Relaxed structures from a DFT study of Be on Ga's site at the Ga core of the 90° Shockley partial in GaAs (F-43m)

They can include metastable forms and reference structures, such as a clean host or a free molecule. Learned potentials proposed many of the starting structures, and made any amorphous part.

The defect in the dipole's cell (As288BeGa287, net moment 1 μB), relaxed in r2SCAN:
576
Lattice="19.6274 -19.6999 0.0151 21.968 19.6999 -0.0305 0 0 16.0337" pbc="T T T"
As 20.434 -16.827 0.028
Ga 22.721 -15.996 0.027
As 15.676 -13.538 0.022
As 22.618 -13.541 0.016
Ga 17.995 -12.713 0.022
Ga 24.896 -12.68 0.006
As 10.981 -10.26 0.029
As 17.965 -10.251 0.012
Ga 13.312 -9.422 0.006
Ga 20.283 -9.435 0.007
As 20.319 -6.976 0
Ga 29.483 -6.224 0.007
Ga 8.61 -6.112 0.024
As 36.209 -3.765 0.007
As 8.534 -3.645 0.029
Ga 3.817 -2.869 0.028
Ga 1.123 0.415 0.041
Be 14.511 0.678 -0.001
As 35.44 2.813 0.015
As 7.626 2.888 -0.001
Ga 37.745 3.7 0.006
As 30.602 6.098 0.027
As 16.688 6.163 -0.01
As 23.582 6.162 -0.01
Ga 32.942 6.946 0.01
Ga 18.989 6.978 -0.013
Ga 25.916 6.974 -0.003
As 19.013 9.428 -0.004
As 25.952 9.437 -0.002
Ga 14.429 10.217 0.016
Ga 21.314 10.26 -0.009
Ga 28.279 10.261 0.013
As 21.279 12.715 -0.007
As 28.258 12.731 0.001
Ga 16.676 13.494 -0.005
Ga 23.583 13.54 -0.007
As 23.481 15.996 -0.011
Ga 18.838 16.807 -0.008
As 3.472 -0.416 0.103
Ga 8.009 0.425 0.092
Ga 30.595 3.608 0.071
As 14.398 12.653 0.056
Ga 31.806 -3.009 0.159
As 32.289 -0.658 0.561
Ga 11.077 0.665 1.766
As 12.238 -3.591 1.881
Ga 14.659 -2.789 1.947
As 28.749 -0.479 1.94
As 34.682 -0.525 1.908
As 15.007 -0.34 1.889
Ga 24.322 0.424 1.92
As 10.917 3.051 1.949
As 16.98 -16.823 2.029
Ga 19.28 -15.99 2.031
As 19.168 -13.535 2.022
As 26.042 -13.499 1.997
Ga 14.468 -12.752 2.028
Ga 21.47 -12.716 2.018
As 14.464 -10.266 2.017
As 21.434 -10.261 2.009
As 28.304 -10.246 1.985
Ga 30.618 -9.501 1.994
Ga 9.815 -9.402 2.036
Ga 16.797 -9.436 2.018
Ga 23.734 -9.433 2.006
As 30.609 -7.077 1.995
As 16.838 -6.965 2.016
As 23.761 -6.982 1.999
As 9.825 -6.908 2.026
Ga 19.175 -6.153 2.006
Ga 26.065 -6.174 1.993
Ga 12.173 -6.076 1.957
As 5.036 -3.667 2.039
As 19.301 -3.693 2.005
As 26.154 -3.721 1.987
Ga 21.638 -2.86 1.99
Ga 28.458 -2.936 1.993
Ga 35.106 -2.923 2.021
As 21.962 -0.412 1.97
Ga 17.383 0.411 1.975
Ga 39.286 0.42 1.995
As 4.242 2.873 2.017
As 17.688 2.863 1.977
As 24.633 2.87 1.975
Ga 34.17 3.549 2.026
Ga 20.002 3.696 1.982
Ga 27.012 3.661 1.986
Ga 6.488 3.764 1.985
Ga 13.252 3.755 1.96
As 27.088 6.133 1.994
As 34.102 6.059 2.007
As 13.263 6.189 1.981
As 20.118 6.151 1.991
Ga 29.439 6.934 2.037
Ga 8.693 7.028 1.95
Ga 15.563 6.976 1.996
Ga 22.431 6.985 1.993
As 15.573 9.413 2.013
As 22.47 9.444 1.997
As 29.461 9.424 2.016
Ga 17.864 10.243 1.999
Ga 24.787 10.27 2
As 17.826 12.69 2.001
As 24.765 12.732 2
Ga 20.113 13.525 1.997
Ga 27.084 13.568 2.007
As 20.006 15.976 1.99
Ga 22.286 16.813 1.99
As 21.978 19.271 2
Ga 32.888 -6.261 2.096
Ga 7.356 -2.791 2.07
Ga 4.675 0.429 2.084
As 31.715 2.747 2.114
As 32.859 -3.835 2.182
As 7.08 -0.329 2.221
Ga 31.023 0.361 2.356
As 11.755 -0.418 3.82
Ga 11.146 -2.831 3.939
Ga 27.631 0.398 3.898
Ga 35.827 0.399 3.892
As 20.439 -16.826 4.034
Ga 22.726 -15.994 4.038
As 15.682 -13.541 4.027
As 22.616 -13.544 4.023
Ga 18 -12.716 4.024
Ga 24.903 -12.716 4.018
As 10.98 -10.269 4.033
As 17.97 -10.257 4.017
As 24.862 -10.272 4.008
Ga 27.156 -9.469 3.995
Ga 13.303 -9.398 4.014
Ga 20.287 -9.439 4.012
As 20.323 -6.982 4.005
As 27.156 -7.039 3.996
As 13.322 -6.907 3.994
Ga 29.467 -6.327 3.996
Ga 22.636 -6.154 4.001
Ga 15.672 -6.099 4.007
Ga 8.665 -6.027 4.039
As 29.465 -3.915 3.979
As 36.239 -3.754 4.02
As 22.752 -3.699 3.992
As 15.759 -3.623 4
As 8.676 -3.517 4.049
Ga 3.789 -2.878 4.031
Ga 25.067 -2.877 3.987
Ga 18.144 -2.848 3.997
As 3.466 -0.42 4.033
As 18.452 -0.401 4.015
As 25.331 -0.425 3.964
As 38.186 -0.429 3.991
Ga 1.141 0.419 4.013
Ga 14.07 0.447 3.997
Ga 20.823 0.424 3.981
As 28.149 2.821 4.012
As 35.439 2.844 4.02
As 14.288 2.893 3.98
As 21.137 2.871 3.983
As 7.56 3.004 4.02
Ga 16.596 3.697 3.989
Ga 23.477 3.7 3.979
Ga 37.756 3.7 3.998
Ga 9.814 3.867 4.009
As 16.678 6.147 4.001
As 23.589 6.161 3.99
As 9.834 6.278 3.961
Ga 32.942 6.934 4.013
Ga 12.144 7.009 3.989
Ga 18.98 6.969 3.995
Ga 25.923 6.981 3.994
As 12.135 9.437 3.995
As 19.009 9.42 3.999
As 25.966 9.452 3.999
Ga 14.439 10.21 4.023
Ga 21.308 10.254 4.001
Ga 28.298 10.29 4.012
As 21.272 12.708 4.001
As 28.3 12.775 4.007
Ga 16.689 13.502 4.012
Ga 23.574 13.532 4.001
As 23.462 15.986 3.997
Ga 18.864 16.818 3.998
Ga 30.582 3.589 4.11
As 30.598 6.083 4.066
As 14.421 12.637 4.056
Ga 31.682 -3.038 4.192
Ga 8.071 0.621 4.338
As 31.176 -0.635 4.704
Ga 10.281 0.62 5.444
As 28.871 -0.62 5.738
As 34.833 -0.465 5.93
As 10.937 2.944 5.939
As 16.97 -16.826 6.039
Ga 19.274 -15.995 6.04
As 19.163 -13.539 6.032
As 26.039 -13.497 6.037
Ga 14.509 -12.707 6.029
Ga 21.467 -12.72 6.029
As 21.43 -10.265 6.019
As 14.484 -10.237 6.015
As 28.305 -10.239 6.004
Ga 30.614 -9.48 6.017
Ga 9.815 -9.406 6.036
Ga 16.811 -9.419 6.015
Ga 23.731 -9.439 6.011
As 30.609 -7.051 6.022
As 16.845 -6.955 5.999
As 23.755 -6.991 6.006
As 9.824 -6.913 6.04
Ga 26.059 -6.195 6.001
Ga 12.17 -6.07 6.02
Ga 19.18 -6.149 6.003
As 26.131 -3.751 5.996
As 4.997 -3.705 6.03
As 19.303 -3.693 5.989
As 12.223 -3.579 6.026
Ga 28.435 -3.021 5.964
Ga 21.639 -2.861 5.992
Ga 35.093 -2.928 6.012
Ga 7.297 -2.818 6.04
Ga 14.635 -2.784 6.039
As 21.947 -0.413 5.981
Ga 17.314 0.422 6.043
Ga 24.272 0.438 5.973
Ga 39.32 0.422 5.982
As 4.224 2.877 6.035
As 17.693 2.866 5.999
As 24.611 2.881 5.991
Ga 13.226 3.739 5.991
Ga 20.012 3.692 5.99
Ga 26.975 3.694 5.985
Ga 34.25 3.684 6.039
Ga 6.48 3.764 6.048
As 34.156 6.149 6.02
As 13.257 6.178 5.989
As 20.119 6.15 5.999
As 27.074 6.155 6.006
Ga 8.695 7.03 5.984
Ga 15.558 6.972 6.009
Ga 22.433 6.977 5.996
Ga 29.422 6.96 6.04
As 15.574 9.411 6.025
As 22.467 9.434 6.003
As 29.455 9.44 6.023
Ga 17.87 10.232 6.005
Ga 24.783 10.253 6.005
As 17.839 12.676 6.005
As 24.75 12.712 6.005
Ga 20.121 13.529 6.008
Ga 27.064 13.54 6.006
As 20.018 15.983 6.004
Ga 22.299 16.823 6.008
As 22.033 19.285 6.009
Ga 32.904 -6.276 6.073
As 32.875 -3.844 6.137
As 6.748 -0.405 6.126
Ga 4.468 0.415 6.082
As 31.919 2.814 6.131
As 14.917 -0.33 6.152
Ga 32.585 0.427 6.401
As 10.177 -0.396 7.707
Ga 10.811 -2.788 7.934
As 25.485 -0.418 7.909
Ga 27.885 0.413 7.859
Ga 35.939 0.38 7.911
As 20.433 -16.826 8.05
Ga 22.716 -15.992 8.049
As 15.68 -13.534 8.039
As 22.621 -13.536 8.036
Ga 17.999 -12.709 8.036
Ga 24.899 -12.673 8.029
As 10.979 -10.257 8.046
As 17.966 -10.247 8.025
As 24.876 -10.231 8.019
Ga 13.312 -9.422 8.023
Ga 20.285 -9.433 8.022
Ga 27.177 -9.421 8.006
As 20.32 -6.974 8.012
As 27.2 -6.979 8.009
As 13.353 -6.947 8.001
Ga 29.509 -6.2 8.021
Ga 8.592 -6.126 8.044
Ga 15.699 -6.139 8.011
Ga 22.637 -6.149 8.009
As 36.232 -3.787 8.006
As 15.824 -3.681 7.997
As 22.757 -3.689 7.998
As 29.566 -3.744 8.009
Ga 18.185 -2.867 8
Ga 25.078 -2.859 7.99
As 18.527 -0.423 7.985
As 38.247 -0.433 7.997
Ga 20.846 0.426 7.978
As 35.45 2.821 8.032
As 7.625 2.882 8.02
As 21.139 2.874 7.998
As 28.183 2.853 7.965
As 14.364 3.005 8.006
Ga 23.473 3.709 7.997
Ga 37.76 3.706 8.022
Ga 9.862 3.788 7.955
Ga 16.646 3.76 8.004
As 30.601 6.099 8.039
As 9.837 6.218 7.971
As 16.712 6.193 8.011
As 23.58 6.163 8.006
Ga 12.135 6.994 7.991
Ga 19.006 6.999 8.006
Ga 25.913 6.972 8.013
Ga 32.939 6.951 8.021
As 12.134 9.42 7.996
As 19.023 9.444 8.014
As 25.946 9.434 8.015
Ga 14.432 10.215 8.031
Ga 21.322 10.265 8.01
Ga 28.272 10.254 8.028
As 21.283 12.718 8.013
As 28.245 12.719 8.018
Ga 16.691 13.474 8.005
Ga 23.586 13.54 8.013
As 23.479 15.994 8.013
Ga 18.856 16.802 8.008
As 8.501 -3.667 8.05
Ga 3.813 -2.871 8.052
As 3.471 -0.418 8.133
Ga 1.136 0.417 8.079
Ga 7.89 0.402 8.115
Ga 30.594 3.61 8.079
As 14.406 12.65 8.068
Ga 31.88 -3.014 8.199
Ga 13.881 0.626 8.259
As 32.439 -0.626 8.696
Ga 11.653 0.621 9.341
As 34.713 -0.611 9.783
As 12.242 -3.566 9.883
As 28.768 -0.473 9.928
Ga 24.328 0.427 9.928
As 10.973 2.941 9.927
As 16.984 -16.82 10.05
As 19.167 -13.532 10.04
As 26.043 -13.504 10.016
Ga 14.469 -12.75 10.043
Ga 21.471 -12.713 10.036
As 14.464 -10.265 10.034
As 21.435 -10.257 10.025
As 28.302 -10.247 10.003
Ga 30.615 -9.505 10.013
Ga 16.798 -9.435 10.032
Ga 23.735 -9.428 10.023
As 30.606 -7.081 10.014
As 16.837 -6.965 10.028
As 23.764 -6.976 10.014
As 9.83 -6.901 10.041
Ga 19.175 -6.155 10.018
Ga 26.068 -6.166 10.008
Ga 12.177 -6.053 9.97
As 19.304 -3.695 10.013
As 26.159 -3.711 9.997
Ga 35.107 -3.028 10.026
Ga 21.64 -2.857 10
Ga 28.468 -2.931 10.006
Ga 14.686 -2.808 9.984
As 15.217 -0.398 10.035
As 21.975 -0.41 9.972
Ga 17.506 0.417 10.015
Ga 39.282 0.426 10.024
As 4.237 2.871 10.036
As 17.72 2.873 10.005
As 24.635 2.874 9.99
Ga 34.156 3.564 10.03
Ga 20.023 3.705 10.007
Ga 27.012 3.664 10.001
Ga 6.485 3.755 9.995
Ga 13.215 3.833 9.98
As 27.088 6.135 10.01
As 34.1 6.068 10.019
As 13.274 6.247 10.01
As 20.128 6.159 10.011
Ga 8.695 7.027 9.965
Ga 15.579 6.994 10.016
Ga 22.438 6.989 10.013
As 15.583 9.426 10.031
As 22.473 9.446 10.017
As 29.463 9.428 10.031
Ga 17.872 10.251 10.02
Ga 24.789 10.268 10.019
As 17.831 12.696 10.024
As 24.763 12.729 10.021
Ga 20.118 13.527 10.018
Ga 27.081 13.563 10.028
As 20.008 15.979 10.016
Ga 22.288 16.816 10.016
As 21.978 19.274 10.037
Ga 19.285 -15.986 10.053
Ga 9.817 -9.395 10.053
Ga 32.893 -6.301 10.116
As 5.029 -3.676 10.06
Ga 7.346 -2.801 10.099
Ga 4.656 0.425 10.12
As 31.704 2.766 10.134
Ga 29.438 6.939 10.05
As 32.856 -3.875 10.225
As 7.036 -0.347 10.261
Ga 31.024 0.383 10.406
As 11.794 -0.357 11.669
Ga 11.196 -2.746 11.945
Ga 27.645 0.395 11.905
Ga 35.688 0.404 11.949
Ga 9.848 3.829 11.939
As 15.673 -13.547 12.044
As 22.616 -13.544 12.042
Ga 17.994 -12.72 12.041
Ga 24.903 -12.718 12.031
As 10.981 -10.265 12.05
As 17.966 -10.259 12.033
As 24.86 -10.273 12.025
Ga 27.153 -9.47 12.012
Ga 13.303 -9.391 12.03
Ga 20.284 -9.44 12.029
As 20.321 -6.982 12.02
As 27.152 -7.04 12.012
As 13.324 -6.898 12.007
Ga 29.464 -6.333 12.016
Ga 22.634 -6.152 12.015
Ga 15.681 -6.112 12.031
As 29.454 -3.921 11.996
As 22.751 -3.696 12.005
As 15.782 -3.645 12.03
Ga 18.166 -2.855 12.016
Ga 25.066 -2.872 11.998
As 18.557 -0.415 12.038
As 25.338 -0.42 11.974
As 38.08 -0.431 11.963
Ga 14.099 0.412 12.033
Ga 20.892 0.424 12.01
As 28.148 2.822 12.028
As 14.296 2.879 11.958
As 21.153 2.876 12.008
As 35.414 2.851 12.024
As 7.578 2.994 12.022
Ga 16.592 3.693 12.004
Ga 23.488 3.704 12.002
Ga 37.75 3.693 12.013
As 16.684 6.146 12.017
As 23.596 6.165 12.011
As 9.843 6.251 11.958
Ga 32.941 6.938 12.032
Ga 12.14 7.016 12.016
Ga 18.983 6.972 12.014
Ga 25.93 6.984 12.014
As 12.131 9.44 12.02
As 19.011 9.423 12.021
As 25.972 9.455 12.018
Ga 14.439 10.2 12.044
Ga 21.31 10.255 12.021
Ga 28.303 10.295 12.029
As 21.273 12.71 12.023
As 28.311 12.781 12.024
Ga 16.684 13.493 12.036
Ga 23.576 13.533 12.022
As 23.464 15.988 12.02
Ga 18.846 16.817 12.013
As 20.441 -16.826 12.056
Ga 22.729 -15.995 12.056
Ga 8.677 -6.01 12.052
As 36.225 -3.758 12.06
As 8.71 -3.5 12.058
Ga 3.793 -2.878 12.054
As 3.474 -0.42 12.083
Ga 1.142 0.419 12.052
Ga 30.571 3.61 12.131
As 30.594 6.097 12.081
As 14.42 12.624 12.083
Ga 31.669 -3.047 12.222
Ga 8.078 0.607 12.336
As 31.142 -0.642 12.697
Ga 10.347 0.675 13.315
As 28.855 -0.633 13.758
As 10.944 2.974 13.924
As 19.156 -13.543 14.049
As 26.042 -13.5 14.049
Ga 14.504 -12.708 14.048
Ga 21.462 -12.724 14.045
As 21.425 -10.268 14.036
As 28.304 -10.253 14.015
As 14.482 -10.237 14.031
Ga 30.609 -9.484 14.038
Ga 16.812 -9.425 14.035
Ga 23.725 -9.443 14.026
As 30.598 -7.059 14.044
As 16.85 -6.964 14.023
As 23.747 -6.994 14.022
Ga 19.183 -6.152 14.024
Ga 26.051 -6.201 14.018
Ga 12.179 -6.05 14.031
As 26.114 -3.756 14.009
As 5.015 -3.699 14.047
As 19.312 -3.696 14.014
As 12.245 -3.556 14.034
Ga 28.416 -3.035 13.983
Ga 21.648 -2.862 14.013
Ga 35.059 -2.922 14.047
Ga 7.326 -2.826 14.044
As 34.752 -0.464 13.996
As 21.975 -0.415 14.021
Ga 17.388 0.41 14.023
Ga 24.297 0.436 14.002
Ga 39.24 0.415 13.987
As 4.239 2.877 14.05
As 17.693 2.863 14.015
As 24.618 2.881 14.014
Ga 13.249 3.707 13.977
Ga 20.01 3.693 14.01
Ga 26.98 3.692 14.009
Ga 6.495 3.762 14.042
As 20.122 6.15 14.016
As 34.152 6.146 14.036
As 13.263 6.155 14.004
As 27.079 6.155 14.025
Ga 8.701 7.015 13.979
Ga 15.555 6.968 14.02
Ga 22.436 6.978 14.015
As 15.573 9.406 14.046
As 22.47 9.435 14.021
As 29.459 9.447 14.041
Ga 17.866 10.234 14.025
Ga 24.787 10.256 14.022
As 17.832 12.68 14.033
As 24.757 12.716 14.022
Ga 20.113 13.533 14.024
Ga 27.074 13.544 14.022
As 20.005 15.989 14.021
Ga 22.288 16.825 14.022
As 21.977 19.284 14.012
As 16.958 -16.827 14.053
Ga 19.268 -16 14.055
Ga 9.82 -9.399 14.055
As 9.835 -6.903 14.053
Ga 32.894 -6.285 14.093
Ga 14.667 -2.781 14.062
Ga 4.518 0.42 14.117
As 31.898 2.828 14.14
Ga 34.232 3.679 14.065
Ga 29.425 6.966 14.063
As 32.851 -3.86 14.162
As 6.821 -0.407 14.17
As 15.01 -0.336 14.152
Ga 32.47 0.43 14.422
As 10.425 -0.337 15.717
As 25.495 -0.423 15.941
Ga 27.895 0.407 15.892
Ga 9.844 3.808 15.927
As 24.868 -10.241 16.033
Ga 27.169 -9.441 16.018
As 27.181 -7.002 16.024
As 13.352 -6.945 16.015
Ga 22.636 -6.152 16.029
Ga 15.701 -6.143 16.033
As 29.519 -3.785 16.024
As 15.831 -3.685 16.024
As 22.757 -3.693 16.022
Ga 18.19 -2.866 16.023
Ga 25.078 -2.864 16.013
Ga 10.86 -2.784 15.971
As 18.517 -0.421 16.019
As 38.203 -0.434 16.017
Ga 20.843 0.423 16.01
Ga 35.875 0.354 16.015
As 28.187 2.848 15.988
As 14.308 2.854 15.999
As 21.136 2.871 16.016
Ga 16.586 3.724 16.011
Ga 23.472 3.707 16.016
As 9.839 6.231 15.982
Ga 12.144 6.982 16
As 12.136 9.41 16.014
